Relaxed structures from a DFT study of the ligand transfer F* + SOCl2 → Cl* + SOFCl, which hands Cl to a top Hf atom (originally bonded to 5 F and 1 O) on amorphous HfO2 with 6.7 F per nm²

They can include metastable forms and reference structures, such as a clean host or a free molecule. Learned potentials proposed many of the starting structures, and made any amorphous part.

A slab (Cl2F8H6Hf28O56S), relaxed in r2SCAN+rVV10 with the first 49 atoms held:
101
Lattice="11.0452 0 0 -0.3012 10.8186 0 0 0 30" pbc="T T F"
H 3.936 6.808 6
O 4.147 7.473 6.655
H 0.503 1.544 7.021
H 2.618 3.776 7.005
O 1.034 0.885 7.479
O 1.971 3.436 7.627
H 6.892 8.544 7.691
O 1.544 9.102 7.87
O 9.528 8.735 8.066
Hf 3.057 7.979 8.209
H 4.377 10.627 8.22
O 2.018 6.307 8.3
O 4.565 9.685 8.312
O 6.901 8.257 8.61
Hf -0.088 9.996 8.559
O 10.165 4.413 8.75
Hf 2.333 1.742 8.914
O 4.261 1.958 8.916
Hf 1.026 4.792 8.981
H 6.879 6.044 8.958
O 9.872 0.572 9.287
O 6.962 5.309 9.578
O 7.571 2.533 9.751
Hf 8.725 8.243 9.782
O 1.72 0.124 9.932
Hf 5.617 9.168 10.042
O 1.548 3.061 10.13
Hf 8.717 4.309 10.109
O 3.958 7.954 10.117
Hf 5.618 2.347 10.356
O 9.403 6.454 10.389
O 10.53 9.066 10.431
O 5.564 0.263 10.567
Hf 8.797 1.012 10.78
O 7.66 9.826 10.836
O 0.983 5.385 10.872
O 5.046 4.194 10.951
O 6.887 7.56 10.973
O 9.74 2.813 11.216
Hf 6.206 5.764 11.69
O 1.466 8.172 11.661
Hf 0.733 10.249 11.7
Hf -0.152 6.857 11.828
Hf 0.517 3.438 11.92
O 7.726 4.499 11.956
O 4.279 2.079 12.061
O 6.846 1.814 12.203
Hf 3.387 7.977 12.179
O 5.192 9.052 12.168
O 9.936 0.18 12.265
O 0.977 1.486 12.339
O 4.181 6.144 12.364
O 10.289 5.048 12.601
O 2.768 10.185 12.578
Hf 5.172 0.324 12.652
Hf 4.031 3.956 12.823
O 9.395 8.119 12.819
Hf 7.383 8.713 12.755
O 2.048 4.095 13.199
O 6.857 6.842 13.393
Hf 7.386 3.182 13.61
O 6.701 10.46 13.56
O 5.773 4.395 13.664
O 0.405 9.881 13.721
O 0.394 6.859 13.93
Hf 10.724 1.061 13.969
O -0.044 3.142 14.189
O 2.971 8.08 14.233
O 8.795 1.776 14.345
O 4.424 0.129 14.539
O 3.776 2.728 14.551
Hf 10.297 5.124 14.585
O 8.31 4.731 14.749
Hf 2.222 10.094 14.736
Hf 10.12 8.601 14.765
O 7.871 8.66 14.941
O 1.523 1.149 15.016
O 6.411 1.923 15.002
Hf 1.89 3.284 15.147
Hf 7.784 0.261 15.238
Hf 7.49 6.594 15.246
O 9.532 10.518 15.347
O 3.31 5.154 15.396
Hf 1.906 6.846 15.405
O 9.485 6.808 15.621
O 0.85 5.033 15.819
F 5.478 7.113 15.775
Hf 4.623 1.593 15.919
O 0.947 8.604 15.868
F 3.017 10.815 16.636
F 6.272 0.142 16.682
F 5.207 3.506 16.804
Hf 4.637 5.487 16.785
F 2.875 2.593 16.882
F 6.779 5.544 16.913
O -0.004 2.531 16.977
F 3.174 7.055 17.051
S 10.939 1.222 17.59
Cl 8.817 1.001 17.956
F 4.222 5.282 18.625
Cl 0.468 1.436 19.547

A slab (Cl2F8H6Hf28O56S), relaxed in r2SCAN+rVV10 with the first 49 atoms held:
101
Lattice="11.0452 0 0 -0.3012 10.8186 0 0 0 30" pbc="T T F"
H 3.936 6.808 6
O 4.147 7.473 6.655
H 0.503 1.544 7.021
H 2.618 3.776 7.005
O 1.034 0.885 7.479
O 1.971 3.436 7.627
H 6.892 8.544 7.691
O 1.544 9.102 7.87
O 9.528 8.735 8.066
Hf 3.057 7.979 8.209
H 4.377 10.627 8.22
O 2.018 6.307 8.3
O 4.565 9.685 8.312
O 6.901 8.257 8.61
Hf -0.088 9.996 8.559
O 10.165 4.413 8.75
Hf 2.333 1.742 8.914
O 4.261 1.958 8.916
Hf 1.026 4.792 8.981
H 6.879 6.044 8.958
O 9.872 0.572 9.287
O 6.962 5.309 9.578
O 7.571 2.533 9.751
Hf 8.725 8.243 9.782
O 1.72 0.124 9.932
Hf 5.617 9.168 10.042
O 1.548 3.061 10.13
Hf 8.717 4.309 10.109
O 3.958 7.954 10.117
Hf 5.618 2.347 10.356
O 9.403 6.454 10.389
O 10.53 9.066 10.431
O 5.564 0.263 10.567
Hf 8.797 1.012 10.78
O 7.66 9.826 10.836
O 0.983 5.385 10.872
O 5.046 4.194 10.951
O 6.887 7.56 10.973
O 9.74 2.813 11.216
Hf 6.206 5.764 11.69
O 1.466 8.172 11.661
Hf 0.733 10.249 11.7
Hf -0.152 6.857 11.828
Hf 0.517 3.438 11.92
O 7.726 4.499 11.956
O 4.279 2.079 12.061
O 6.846 1.814 12.203
Hf 3.387 7.977 12.179
O 5.192 9.052 12.168
O 9.946 0.182 12.26
O 0.977 1.496 12.353
O 4.183 6.145 12.363
O 10.297 5.043 12.61
O 2.761 10.183 12.574
Hf 5.173 0.322 12.653
Hf 4.04 3.958 12.817
O 9.399 8.118 12.826
Hf 7.381 8.717 12.76
O 2.052 4.098 13.183
O 6.859 6.842 13.393
Hf 7.388 3.179 13.609
O 6.692 10.458 13.562
O 5.78 4.401 13.66
O 0.404 9.889 13.729
O 0.401 6.853 13.935
Hf 10.726 1.057 13.98
O -0.046 3.142 14.241
O 2.974 8.087 14.237
O 8.795 1.773 14.336
O 4.403 0.142 14.529
O 3.797 2.732 14.543
Hf 10.304 5.128 14.595
Hf 2.214 10.102 14.746
O 8.318 4.725 14.753
Hf 10.119 8.6 14.772
O 7.866 8.651 14.944
O 1.514 1.175 15.035
O 6.408 1.924 15.003
Hf 1.922 3.295 15.116
Hf 7.49 6.591 15.245
Hf 7.767 0.265 15.259
O 9.52 10.506 15.347
O 3.319 5.163 15.379
Hf 1.913 6.849 15.404
O 9.486 6.806 15.63
O 0.858 5.016 15.837
F 5.482 7.111 15.783
Hf 4.624 1.585 15.925
O 0.95 8.601 15.868
F 3.317 0.001 16.634
F 6.203 0.097 16.636
F 5.197 3.499 16.81
Hf 4.639 5.481 16.785
F 2.846 2.624 16.87
F 6.78 5.53 16.91
F 3.173 7.045 17.056
S 9.94 1.744 17.231
O 8.555 1.255 17.278
Cl 9.887 3.535 18.246
Cl 11.016 0.611 18.534
F 4.23 5.283 18.625

A slab (Cl2F8H6Hf28O56S), relaxed in r2SCAN+rVV10 with the first 49 atoms held:
101
Lattice="11.0452 0 0 -0.3012 10.8186 0 0 0 30" pbc="T T F"
H 3.936 6.808 6
O 4.147 7.473 6.655
H 0.503 1.544 7.021
H 2.618 3.776 7.005
O 1.034 0.885 7.479
O 1.971 3.436 7.627
H 6.892 8.544 7.691
O 1.544 9.102 7.87
O 9.528 8.735 8.066
Hf 3.057 7.979 8.209
H 4.377 10.627 8.22
O 2.018 6.307 8.3
O 4.565 9.685 8.312
O 6.901 8.257 8.61
Hf -0.088 9.996 8.559
O 10.165 4.413 8.75
Hf 2.333 1.742 8.914
O 4.261 1.958 8.916
Hf 1.026 4.792 8.981
H 6.879 6.044 8.958
O 9.872 0.572 9.287
O 6.962 5.309 9.578
O 7.571 2.533 9.751
Hf 8.725 8.243 9.782
O 1.72 0.124 9.932
Hf 5.617 9.168 10.042
O 1.548 3.061 10.13
Hf 8.717 4.309 10.109
O 3.958 7.954 10.117
Hf 5.618 2.347 10.356
O 9.403 6.454 10.389
O 10.53 9.066 10.431
O 5.564 0.263 10.567
Hf 8.797 1.012 10.78
O 7.66 9.826 10.836
O 0.983 5.385 10.872
O 5.046 4.194 10.951
O 6.887 7.56 10.973
O 9.74 2.813 11.216
Hf 6.206 5.764 11.69
O 1.466 8.172 11.661
Hf 0.733 10.249 11.7
Hf -0.152 6.857 11.828
Hf 0.517 3.438 11.92
O 7.726 4.499 11.956
O 4.279 2.079 12.061
O 6.846 1.814 12.203
Hf 3.387 7.977 12.179
O 5.192 9.052 12.168
O 9.946 0.183 12.259
O 0.98 1.496 12.351
O 4.181 6.145 12.362
O 10.297 5.042 12.609
O 2.764 10.183 12.573
Hf 5.174 0.322 12.653
Hf 4.036 3.957 12.817
O 9.399 8.114 12.822
Hf 7.38 8.717 12.764
O 2.048 4.1 13.187
O 6.855 6.842 13.391
Hf 7.387 3.187 13.607
O 6.69 10.456 13.581
O 5.776 4.403 13.657
O 0.406 9.885 13.725
O 0.4 6.852 13.937
Hf 10.726 1.062 13.976
O -0.047 3.14 14.242
O 2.971 8.086 14.237
O 8.794 1.783 14.337
O 4.401 0.154 14.527
O 3.792 2.737 14.543
Hf 10.301 5.123 14.595
O 8.315 4.728 14.747
Hf 2.214 10.1 14.741
Hf 10.117 8.586 14.769
O 7.877 8.637 14.939
O 1.504 1.174 15.039
O 6.412 1.941 15.012
Hf 1.917 3.294 15.122
Hf 7.489 6.591 15.244
Hf 7.761 0.303 15.264
O 9.522 10.504 15.321
O 3.312 5.165 15.388
Hf 1.909 6.85 15.409
O 9.489 6.795 15.631
O 0.85 5.013 15.845
F 5.479 7.11 15.774
Hf 4.614 1.589 15.932
O 0.951 8.605 15.868
F 6.181 0.134 16.643
F 3.01 10.816 16.631
F 5.193 3.506 16.81
Hf 4.638 5.488 16.787
F 2.852 2.614 16.872
F 6.777 5.541 16.915
F 3.178 7.056 17.053
O 8.657 0.922 17.393
S 10.005 0.448 17.743
Cl 9.5 9.25 18.229
F 4.229 5.292 18.627
Cl 10.29 1.195 19.636
